Relaxed structures from a DFT study of 1,2,4-triazole adsorbed on TiN(111), with a full layer of NH in the places of the next N

They can include metastable forms and reference structures, such as a clean host or a free molecule. Learned potentials proposed many of the starting structures, and made any amorphous part.

A slab (C2H15N51O12Ti48), relaxed in r2SCAN+rVV10 with the first 48 atoms held:
128
Lattice="10.3475 0 0 -5.1737 8.9612 0 0 0 31" pbc="T T F"
O 1.725 0 5
O 6.898 0 5
O -0.862 1.494 5
O 4.311 1.494 5
O 1.725 2.987 5
O 6.898 2.987 5
O -0.862 4.481 5
O 4.311 4.481 5
O -3.449 5.974 5
O 1.725 5.974 5
O -0.862 7.468 5
O 4.311 7.468 5
Ti 3.449 0 5.95
Ti 8.623 0 5.95
Ti 0.862 1.494 5.95
Ti 6.036 1.494 5.95
Ti -1.725 2.987 5.95
Ti 3.449 2.987 5.95
Ti 0.862 4.481 5.95
Ti 6.036 4.481 5.95
Ti -1.725 5.974 5.95
Ti 3.449 5.974 5.95
Ti -4.311 7.468 5.95
Ti 0.862 7.468 5.95
N 0 0 7.17
N 5.174 0 7.17
N 2.587 1.494 7.17
N 7.761 1.494 7.17
N 0 2.987 7.17
N 5.174 2.987 7.17
N -2.587 4.481 7.17
N 2.587 4.481 7.17
N 0 5.974 7.17
N 5.174 5.974 7.17
N -2.587 7.468 7.17
N 2.587 7.468 7.17
Ti 1.725 0 8.389
Ti 6.898 0 8.389
Ti -0.862 1.494 8.389
Ti 4.311 1.494 8.389
Ti 1.725 2.987 8.389
Ti 6.898 2.987 8.389
Ti -0.862 4.481 8.389
Ti 4.311 4.481 8.389
Ti -3.449 5.974 8.389
Ti 1.725 5.974 8.389
Ti -0.862 7.468 8.389
Ti 4.311 7.468 8.389
N 8.624 0 9.61
N 0.862 1.493 9.61
N 6.036 1.495 9.61
N -1.725 2.988 9.61
N 3.45 2.987 9.61
N 0.862 4.481 9.609
N 6.036 4.482 9.612
N -1.726 5.975 9.612
N 3.451 5.975 9.611
N -4.311 7.467 9.613
N 0.863 7.468 9.609
N -1.725 8.96 9.612
Ti -0.002 0.003 10.836
Ti 5.176 0.002 10.831
Ti 2.587 1.495 10.834
Ti 7.762 1.493 10.829
Ti 0.002 2.989 10.828
Ti 5.171 2.985 10.835
Ti -2.59 4.485 10.84
Ti 2.584 4.479 10.83
Ti 0.006 5.976 10.832
Ti 5.178 5.975 10.845
Ti -2.589 7.465 10.845
Ti 2.587 7.471 10.832
N -0.862 1.493 12.048
N 4.312 1.496 12.05
N 6.895 2.987 12.048
N -0.86 4.483 12.044
N 1.723 5.975 12.049
N -0.86 7.466 12.049
N 1.721 0 12.054
N 6.898 0 12.051
N 1.725 2.988 12.051
N 4.314 4.478 12.05
N 6.897 5.974 12.07
N 4.314 7.471 12.053
Ti 3.456 0.017 13.269
Ti 0.869 1.497 13.285
Ti 6.043 1.5 13.284
Ti -1.716 2.979 13.26
Ti 3.456 2.999 13.289
Ti 0.859 4.481 13.284
Ti 6.047 4.484 13.305
Ti -1.724 5.975 13.291
Ti 3.438 5.979 13.259
Ti -4.309 7.473 13.31
Ti 0.854 7.47 13.288
Ti 3.448 8.958 13.287
N -0.001 0.003 14.364
N 5.172 0.001 14.354
N 2.59 1.496 14.353
N 7.764 1.495 14.352
N -0.003 2.988 14.352
N 5.176 2.988 14.363
N -2.579 4.473 14.355
N 2.589 4.486 14.353
N -0.003 5.972 14.361
N 5.17 5.974 14.368
N -2.579 7.477 14.358
N 2.586 7.464 14.353
H -2.41 4.267 15.338
H 4.885 5.934 15.341
H 5.176 0.005 15.368
H 10.32 0.044 15.378
H 2.59 1.499 15.368
H 7.762 1.512 15.366
H -0.03 2.991 15.367
H 5.186 2.971 15.377
H 2.556 4.475 15.367
H -0.026 5.94 15.376
H 2.553 7.453 15.367
H -2.458 7.6 15.357
H 6.818 5.845 15.864
N 6.931 5.832 16.879
N -2.62 4.91 17.458
H 5.725 7.442 17.584
C 6.396 6.629 17.815
C -2.727 5.215 18.743
N -3.536 6.267 19.017
H -2.203 4.656 19.503

A slab (C2H15N51O12Ti48), relaxed in r2SCAN+rVV10 with the first 48 atoms held:
128
Lattice="10.3475 0 0 -5.1737 8.9612 0 0 0 31" pbc="T T F"
O 1.725 0 5
O 6.898 0 5
O -0.862 1.494 5
O 4.311 1.494 5
O 1.725 2.987 5
O 6.898 2.987 5
O -0.862 4.481 5
O 4.311 4.481 5
O -3.449 5.974 5
O 1.725 5.974 5
O -0.862 7.468 5
O 4.311 7.468 5
Ti 3.449 0 5.95
Ti 8.623 0 5.95
Ti 0.862 1.494 5.95
Ti 6.036 1.494 5.95
Ti -1.725 2.987 5.95
Ti 3.449 2.987 5.95
Ti 0.862 4.481 5.95
Ti 6.036 4.481 5.95
Ti -1.725 5.974 5.95
Ti 3.449 5.974 5.95
Ti -4.311 7.468 5.95
Ti 0.862 7.468 5.95
N 0 0 7.17
N 5.174 0 7.17
N 2.587 1.494 7.17
N 7.761 1.494 7.17
N 0 2.987 7.17
N 5.174 2.987 7.17
N -2.587 4.481 7.17
N 2.587 4.481 7.17
N 0 5.974 7.17
N 5.174 5.974 7.17
N -2.587 7.468 7.17
N 2.587 7.468 7.17
Ti 1.725 0 8.389
Ti 6.898 0 8.389
Ti -0.862 1.494 8.389
Ti 4.311 1.494 8.389
Ti 1.725 2.987 8.389
Ti 6.898 2.987 8.389
Ti -0.862 4.481 8.389
Ti 4.311 4.481 8.389
Ti -3.449 5.974 8.389
Ti 1.725 5.974 8.389
Ti -0.862 7.468 8.389
Ti 4.311 7.468 8.389
N 8.623 0 9.608
N 0.862 1.494 9.608
N 6.036 1.494 9.61
N -1.725 2.988 9.612
N 3.451 2.988 9.611
N 0.862 4.481 9.61
N 6.037 4.481 9.613
N -1.725 5.974 9.613
N 3.45 5.974 9.61
N -4.311 7.467 9.611
N 0.861 7.467 9.611
N -1.725 8.96 9.611
Ti -0.004 0.008 10.83
Ti 5.173 0.002 10.833
Ti 2.587 1.495 10.829
Ti 7.76 1.49 10.832
Ti 0.003 2.987 10.832
Ti 5.174 2.984 10.838
Ti -2.588 4.485 10.845
Ti 2.586 4.483 10.831
Ti 0.004 5.973 10.837
Ti 5.179 5.972 10.84
Ti -2.586 7.464 10.842
Ti 2.587 7.47 10.828
N 1.723 0.003 12.044
N 4.312 1.495 12.05
N 1.723 5.974 12.05
N 4.309 7.471 12.043
N 6.899 0 12.051
N -0.861 1.492 12.051
N 1.724 2.987 12.052
N 6.894 2.988 12.053
N -0.861 4.485 12.053
N 4.313 4.479 12.052
N -3.447 5.97 12.069
N -0.861 7.465 12.053
Ti 3.459 0.014 13.268
Ti 0.865 1.487 13.291
Ti 6.045 1.503 13.29
Ti -1.717 2.98 13.255
Ti 3.449 2.994 13.284
Ti 0.856 4.48 13.29
Ti 6.033 4.491 13.313
Ti -1.724 5.984 13.311
Ti 3.438 5.976 13.266
Ti -4.309 7.471 13.273
Ti 0.862 7.474 13.285
Ti 3.458 8.959 13.29
N 5.174 0.004 14.353
N 2.587 1.491 14.355
N 7.763 1.498 14.354
N -0.005 2.987 14.354
N 5.172 2.987 14.364
N -2.589 4.482 14.376
N 2.584 4.482 14.352
N 0.001 5.975 14.365
N 5.162 5.981 14.352
N -2.585 7.482 14.35
N 2.591 7.466 14.355
N -5.172 8.957 14.359
H 7.916 4.177 15.331
H 4.968 6.082 15.343
H -2.579 7.663 15.348
H 7.78 1.449 15.367
H 2.584 1.482 15.37
H 0.011 2.939 15.367
H 5.152 2.971 15.378
H 2.582 4.481 15.367
H 0.019 5.977 15.38
H 2.596 7.454 15.369
H 5.218 8.852 15.369
H -0.01 8.957 15.367
H 6.951 5.807 15.896
N 6.867 6.007 16.895
N 6.099 7.034 17.324
H -2.243 4.551 17.845
C -2.903 5.399 17.941
C 6.266 6.974 18.638
N -3.262 5.985 19.07
H 5.776 7.669 19.302

A slab (C2H15N51O12Ti48), relaxed in r2SCAN+rVV10 with the first 48 atoms held:
128
Lattice="10.3475 0 0 -5.1737 8.9612 0 0 0 31" pbc="T T F"
O 1.725 0 5
O 6.898 0 5
O -0.862 1.494 5
O 4.311 1.494 5
O 1.725 2.987 5
O 6.898 2.987 5
O -0.862 4.481 5
O 4.311 4.481 5
O -3.449 5.974 5
O 1.725 5.974 5
O -0.862 7.468 5
O 4.311 7.468 5
Ti 3.449 0 5.95
Ti 8.623 0 5.95
Ti 0.862 1.494 5.95
Ti 6.036 1.494 5.95
Ti -1.725 2.987 5.95
Ti 3.449 2.987 5.95
Ti 0.862 4.481 5.95
Ti 6.036 4.481 5.95
Ti -1.725 5.974 5.95
Ti 3.449 5.974 5.95
Ti -4.311 7.468 5.95
Ti 0.862 7.468 5.95
N 0 0 7.17
N 5.174 0 7.17
N 2.587 1.494 7.17
N 7.761 1.494 7.17
N 0 2.987 7.17
N 5.174 2.987 7.17
N -2.587 4.481 7.17
N 2.587 4.481 7.17
N 0 5.974 7.17
N 5.174 5.974 7.17
N -2.587 7.468 7.17
N 2.587 7.468 7.17
Ti 1.725 0 8.389
Ti 6.898 0 8.389
Ti -0.862 1.494 8.389
Ti 4.311 1.494 8.389
Ti 1.725 2.987 8.389
Ti 6.898 2.987 8.389
Ti -0.862 4.481 8.389
Ti 4.311 4.481 8.389
Ti -3.449 5.974 8.389
Ti 1.725 5.974 8.389
Ti -0.862 7.468 8.389
Ti 4.311 7.468 8.389
N 3.448 0.001 9.612
N 8.624 0 9.611
N 0.863 1.493 9.613
N 6.036 1.494 9.609
N -1.724 2.987 9.61
N 3.448 2.986 9.611
N 0.862 4.479 9.61
N 6.036 4.482 9.61
N -1.725 5.975 9.61
N 3.45 5.974 9.61
N -4.312 7.469 9.612
N 0.862 7.468 9.608
Ti 0.004 0.001 10.845
Ti 5.181 0.002 10.831
Ti 2.584 1.491 10.845
Ti 7.761 1.497 10.832
Ti -0.002 2.99 10.836
Ti 5.175 2.988 10.831
Ti -2.586 4.481 10.83
Ti 2.587 4.482 10.834
Ti 0.002 5.976 10.827
Ti 5.171 5.973 10.836
Ti -2.59 7.471 10.84
Ti 2.584 7.466 10.83
N 6.897 0 12.049
N 4.314 1.492 12.049
N -0.862 4.48 12.048
N 4.312 4.483 12.05
N 6.895 5.975 12.049
N -0.859 7.469 12.043
N 1.722 0 12.07
N -0.86 1.497 12.053
N 1.721 2.987 12.054
N 6.898 2.987 12.051
N 1.725 5.975 12.05
N 4.315 7.465 12.051
Ti 3.45 0.003 13.287
Ti 8.612 0.004 13.258
Ti 0.865 1.499 13.31
Ti 6.028 1.495 13.288
Ti 3.456 3.004 13.27
Ti 8.622 2.983 13.288
Ti 0.868 4.484 13.284
Ti 6.043 4.486 13.284
Ti -1.717 5.966 13.261
Ti 3.455 5.986 13.289
Ti -4.299 7.471 13.309
Ti 0.858 7.469 13.284
N 10.345 0 14.372
N 2.595 1.504 14.354
N 7.761 1.489 14.353
N -0.001 2.989 14.365
N 5.172 2.988 14.354
N -2.583 4.481 14.352
N 2.589 4.483 14.353
N -0.004 5.976 14.353
N 5.176 5.974 14.363
N -2.578 7.46 14.355
N 2.589 7.472 14.352
N -0.004 8.959 14.36
H -2.382 7.277 15.338
H 4.863 8.929 15.338
H 7.723 1.479 15.367
H 2.705 1.609 15.357
H -0.022 3.03 15.378
H 5.173 2.989 15.368
H -2.584 4.497 15.366
H 2.588 4.484 15.368
H -0.029 5.978 15.367
H 5.181 5.955 15.378
H 2.551 7.461 15.367
H -0.037 8.925 15.375
H -3.576 8.801 15.869
N -3.407 8.835 16.877
N -2.489 8.019 17.436
H 0.461 1.396 17.599
C 1.22 0.659 17.815
C -2.544 8.37 18.714
N 1.743 0.393 19
H -1.923 7.898 19.457

A slab (C2H15N51O12Ti48), relaxed in r2SCAN+rVV10 with the first 48 atoms held:
128
Lattice="10.3475 0 0 -5.1737 8.9612 0 0 0 31" pbc="T T F"
O 1.725 0 5
O 6.898 0 5
O -0.862 1.494 5
O 4.311 1.494 5
O 1.725 2.987 5
O 6.898 2.987 5
O -0.862 4.481 5
O 4.311 4.481 5
O -3.449 5.974 5
O 1.725 5.974 5
O -0.862 7.468 5
O 4.311 7.468 5
Ti 3.449 0 5.95
Ti 8.623 0 5.95
Ti 0.862 1.494 5.95
Ti 6.036 1.494 5.95
Ti -1.725 2.987 5.95
Ti 3.449 2.987 5.95
Ti 0.862 4.481 5.95
Ti 6.036 4.481 5.95
Ti -1.725 5.974 5.95
Ti 3.449 5.974 5.95
Ti -4.311 7.468 5.95
Ti 0.862 7.468 5.95
N 0 0 7.17
N 5.174 0 7.17
N 2.587 1.494 7.17
N 7.761 1.494 7.17
N 0 2.987 7.17
N 5.174 2.987 7.17
N -2.587 4.481 7.17
N 2.587 4.481 7.17
N 0 5.974 7.17
N 5.174 5.974 7.17
N -2.587 7.468 7.17
N 2.587 7.468 7.17
Ti 1.725 0 8.389
Ti 6.898 0 8.389
Ti -0.862 1.494 8.389
Ti 4.311 1.494 8.389
Ti 1.725 2.987 8.389
Ti 6.898 2.987 8.389
Ti -0.862 4.481 8.389
Ti 4.311 4.481 8.389
Ti -3.449 5.974 8.389
Ti 1.725 5.974 8.389
Ti -0.862 7.468 8.389
Ti 4.311 7.468 8.389
N 3.448 0.001 9.612
N 8.624 0 9.611
N 0.863 1.493 9.613
N 6.036 1.494 9.609
N -1.724 2.987 9.61
N 3.448 2.986 9.612
N 0.862 4.479 9.61
N 6.036 4.481 9.61
N -1.725 5.975 9.609
N 3.45 5.974 9.61
N -4.312 7.469 9.612
N 0.862 7.468 9.609
Ti 0.004 0.001 10.845
Ti 5.18 0.002 10.832
Ti 2.584 1.491 10.845
Ti 7.761 1.496 10.832
Ti -0.002 2.99 10.837
Ti 5.176 2.988 10.831
Ti -2.586 4.48 10.828
Ti 2.587 4.482 10.834
Ti 0.001 5.975 10.827
Ti 5.171 5.971 10.834
Ti -2.59 7.472 10.839
Ti 2.584 7.466 10.83
N 6.897 0 12.049
N 4.313 1.491 12.05
N -0.862 4.48 12.047
N 4.312 4.482 12.05
N 6.895 5.974 12.047
N -0.86 7.47 12.045
N 1.723 0 12.07
N -0.86 1.497 12.053
N 1.721 2.987 12.054
N 6.898 2.987 12.051
N 1.725 5.975 12.05
N 4.314 7.465 12.05
Ti 3.449 0 13.293
Ti 8.612 0.004 13.261
Ti 0.864 1.498 13.31
Ti 6.028 1.495 13.287
Ti 3.456 3.003 13.268
Ti 8.621 2.984 13.287
Ti 0.87 4.484 13.285
Ti 6.043 4.486 13.284
Ti -1.716 5.966 13.259
Ti 3.456 5.986 13.289
Ti -4.301 7.471 13.303
Ti 0.859 7.468 13.284
N 2.594 1.502 14.36
N 7.76 1.49 14.353
N -0.001 2.99 14.365
N 5.171 2.988 14.354
N -2.584 4.482 14.351
N 2.59 4.482 14.353
N -0.004 5.974 14.352
N 5.176 5.975 14.362
N -2.58 7.459 14.355
N 2.589 7.472 14.352
N -0.003 8.959 14.361
N 5.169 8.96 14.366
H -2.419 7.24 15.336
H 4.902 8.916 15.344
H 7.728 1.48 15.367
H 2.72 1.639 15.357
H -0.028 3.03 15.378
H 5.177 2.992 15.368
H -2.586 4.5 15.366
H 2.591 4.487 15.368
H -0.032 5.977 15.367
H 5.188 5.959 15.377
H 2.557 7.461 15.367
H -0.023 8.928 15.376
H -3.491 8.846 15.869
N -3.405 8.803 16.886
N -2.653 7.838 17.456
H 0.583 1.457 17.61
C 1.225 0.619 17.832
C -2.794 8.101 18.748
N 1.591 0.204 19.033
H -2.309 7.503 19.503

A slab (C2H15N51O12Ti48), relaxed in rev-vdW-DF2 with the first 48 atoms held:
128
Lattice="10.362 0 0 -5.181 8.9737 0 0 0 31.0434" pbc="T T F"
O 1.727 0 5.007
O 6.908 0 5.007
O -0.863 1.496 5.007
O 4.317 1.496 5.007
O 1.727 2.991 5.007
O 6.908 2.991 5.007
O -0.863 4.487 5.007
O 4.317 4.487 5.007
O -3.454 5.982 5.007
O 1.727 5.982 5.007
O -0.863 7.479 5.007
O 4.317 7.479 5.007
Ti 3.454 0 5.958
Ti 8.635 0 5.958
Ti 0.863 1.496 5.958
Ti 6.045 1.496 5.958
Ti -1.727 2.991 5.958
Ti 3.454 2.991 5.958
Ti 0.863 4.487 5.958
Ti 6.045 4.487 5.958
Ti -1.727 5.982 5.958
Ti 3.454 5.982 5.958
Ti -4.317 7.479 5.958
Ti 0.863 7.479 5.958
N 0 0 7.18
N 5.181 0 7.18
N 2.591 1.496 7.18
N 7.772 1.496 7.18
N 0 2.991 7.18
N 5.181 2.991 7.18
N -2.591 4.487 7.18
N 2.591 4.487 7.18
N 0 5.982 7.18
N 5.181 5.982 7.18
N -2.591 7.479 7.18
N 2.591 7.479 7.18
Ti 1.727 0 8.401
Ti 6.908 0 8.401
Ti -0.863 1.496 8.401
Ti 4.317 1.496 8.401
Ti 1.727 2.991 8.401
Ti 6.908 2.991 8.401
Ti -0.863 4.487 8.401
Ti 4.317 4.487 8.401
Ti -3.454 5.982 8.401
Ti 1.727 5.982 8.401
Ti -0.863 7.479 8.401
Ti 4.317 7.479 8.401
N 3.453 -0.001 9.625
N 8.636 0.001 9.623
N 0.864 1.495 9.623
N 6.044 1.498 9.623
N -1.728 2.993 9.623
N 3.455 2.992 9.623
N 0.863 4.488 9.621
N 6.044 4.489 9.626
N -1.728 5.984 9.625
N 3.455 5.983 9.624
N -4.317 7.478 9.626
N 0.864 7.479 9.622
Ti 5.183 0.002 10.847
Ti 2.591 1.498 10.849
Ti 7.773 1.496 10.845
Ti 0.002 2.993 10.844
Ti 2.588 4.486 10.845
Ti 0.007 5.985 10.847
Ti 2.591 7.482 10.847
Ti -0.002 0.004 10.852
Ti 5.178 2.991 10.851
Ti -2.593 4.491 10.856
Ti 5.185 5.984 10.86
Ti -2.593 7.477 10.861
N 1.724 0 12.07
N 6.908 0.001 12.067
N -0.863 1.495 12.064
N 4.319 1.499 12.066
N 1.728 2.993 12.066
N 6.905 2.992 12.065
N -0.861 4.489 12.06
N 4.321 4.485 12.067
N 1.726 5.983 12.064
N 6.905 5.983 12.086
N -0.861 7.478 12.064
N 4.32 7.482 12.069
Ti 3.462 0.017 13.284
Ti 0.87 1.498 13.299
Ti 6.051 1.502 13.299
Ti -1.719 2.982 13.277
Ti 3.46 3.004 13.303
Ti 0.859 4.487 13.298
Ti 6.057 4.49 13.325
Ti -1.726 5.983 13.303
Ti 3.44 5.986 13.271
Ti -4.314 7.482 13.328
Ti 0.855 7.48 13.302
Ti 3.452 8.969 13.302
N -0.001 0.002 14.391
N 5.179 0.002 14.379
N 2.594 1.499 14.379
N 7.775 1.496 14.378
N -0.003 2.992 14.379
N 5.183 2.993 14.39
N -2.581 4.479 14.38
N 2.593 4.493 14.378
N -0.004 5.981 14.386
N 5.179 5.982 14.398
N -2.581 7.489 14.38
N 2.59 7.474 14.379
H -0.025 0.044 15.414
H 5.183 0.006 15.403
H 2.595 1.501 15.403
H 7.774 1.514 15.402
H -0.026 2.995 15.403
H 5.188 2.973 15.414
H -2.405 4.305 15.377
H 2.556 4.483 15.402
H 4.854 5.947 15.368
H -0.028 5.952 15.41
H 2.554 7.465 15.402
H -2.46 7.6 15.389
H 6.746 5.877 15.915
N 6.929 5.889 16.931
N -2.566 5.002 17.477
H 5.719 7.493 17.686
C 6.434 6.699 17.888
C -2.593 5.339 18.766
N -3.415 6.379 19.071
H -1.996 4.813 19.506

A slab (C2H15N51O12Ti48), relaxed in vdW-DF2 with the first 48 atoms held:
128
Lattice="10.6041 0 0 -5.3021 9.1834 0 0 0 31.7688" pbc="T T F"
O 1.768 0 5.124
O 7.069 0 5.124
O -0.883 1.531 5.124
O 4.418 1.531 5.124
O 1.768 3.061 5.124
O 7.069 3.061 5.124
O -0.883 4.592 5.124
O 4.418 4.592 5.124
O -3.535 6.122 5.124
O 1.768 6.122 5.124
O -0.883 7.653 5.124
O 4.418 7.653 5.124
Ti 3.534 0 6.098
Ti 8.837 0 6.098
Ti 0.883 1.531 6.098
Ti 6.186 1.531 6.098
Ti -1.768 3.061 6.098
Ti 3.534 3.061 6.098
Ti 0.883 4.592 6.098
Ti 6.186 4.592 6.098
Ti -1.768 6.122 6.098
Ti 3.534 6.122 6.098
Ti -4.418 7.653 6.098
Ti 0.883 7.653 6.098
N 0 0 7.348
N 5.302 0 7.348
N 2.651 1.531 7.348
N 7.953 1.531 7.348
N 0 3.061 7.348
N 5.302 3.061 7.348
N -2.651 4.592 7.348
N 2.651 4.592 7.348
N 0 6.122 7.348
N 5.302 6.122 7.348
N -2.651 7.653 7.348
N 2.651 7.653 7.348
Ti 1.768 0 8.597
Ti 7.069 0 8.597
Ti -0.883 1.531 8.597
Ti 4.418 1.531 8.597
Ti 1.768 3.061 8.597
Ti 7.069 3.061 8.597
Ti -0.883 4.592 8.597
Ti 4.418 4.592 8.597
Ti -3.535 6.122 8.597
Ti 1.768 6.122 8.597
Ti -0.883 7.653 8.597
Ti 4.418 7.653 8.597
N 3.534 -0.001 9.848
N 8.838 0.001 9.847
N 0.883 1.53 9.847
N 6.186 1.532 9.847
N -1.768 3.063 9.847
N 3.535 3.062 9.846
N 0.883 4.593 9.845
N 6.186 4.593 9.849
N -1.768 6.123 9.849
N 3.536 6.123 9.848
N -4.418 7.652 9.85
N 0.884 7.653 9.846
Ti -0.002 0.003 11.106
Ti 5.305 0.002 11.098
Ti 2.651 1.533 11.1
Ti 7.955 1.531 11.097
Ti 0.001 3.064 11.096
Ti 5.298 3.06 11.104
Ti -2.654 4.596 11.109
Ti 2.648 4.59 11.096
Ti 0.008 6.125 11.101
Ti 5.307 6.124 11.112
Ti -2.654 7.652 11.113
Ti 2.651 7.657 11.099
N 1.764 0 12.348
N 7.069 0 12.345
N -0.884 1.531 12.343
N 4.419 1.533 12.343
N 1.767 3.062 12.345
N 7.066 3.061 12.344
N -0.881 4.593 12.34
N 4.42 4.589 12.344
N 1.765 6.123 12.342
N -0.881 7.652 12.343
N 4.42 7.657 12.347
N 7.067 6.123 12.365
Ti 3.542 0.018 13.595
Ti 0.891 1.532 13.614
Ti 6.192 1.538 13.613
Ti -1.76 3.052 13.594
Ti 3.54 3.075 13.619
Ti 0.879 4.592 13.615
Ti 6.197 4.596 13.637
Ti -1.768 6.122 13.621
Ti 3.521 6.127 13.583
Ti -4.416 7.656 13.643
Ti 0.874 7.656 13.619
Ti 3.533 9.179 13.618
N -0.001 0.002 14.705
N 5.3 0.002 14.691
N 2.654 1.533 14.691
N 7.955 1.531 14.691
N -0.003 3.061 14.691
N 5.303 3.063 14.701
N -2.643 4.583 14.694
N 2.651 4.596 14.69
N -0.003 6.121 14.699
N 5.295 6.122 14.706
N 2.649 7.65 14.691
N -2.643 7.663 14.695
H -0.022 0.039 15.724
H 5.302 0.008 15.711
H 2.656 1.536 15.711
H 7.954 1.547 15.71
H 5.308 3.044 15.721
H -0.023 3.066 15.711
H -2.519 4.44 15.698
H 2.631 4.596 15.71
H -0.015 6.099 15.719
H 5.046 6.08 15.693
H 2.63 7.638 15.71
H -2.523 7.776 15.701
H 6.934 6.12 16.414
N 7.081 6.092 17.421
N -2.703 5.136 17.969
H 5.914 7.713 18.204
C 6.583 6.89 18.397
C -2.767 5.431 19.271
N -3.564 6.501 19.586
H -2.226 4.861 20.007
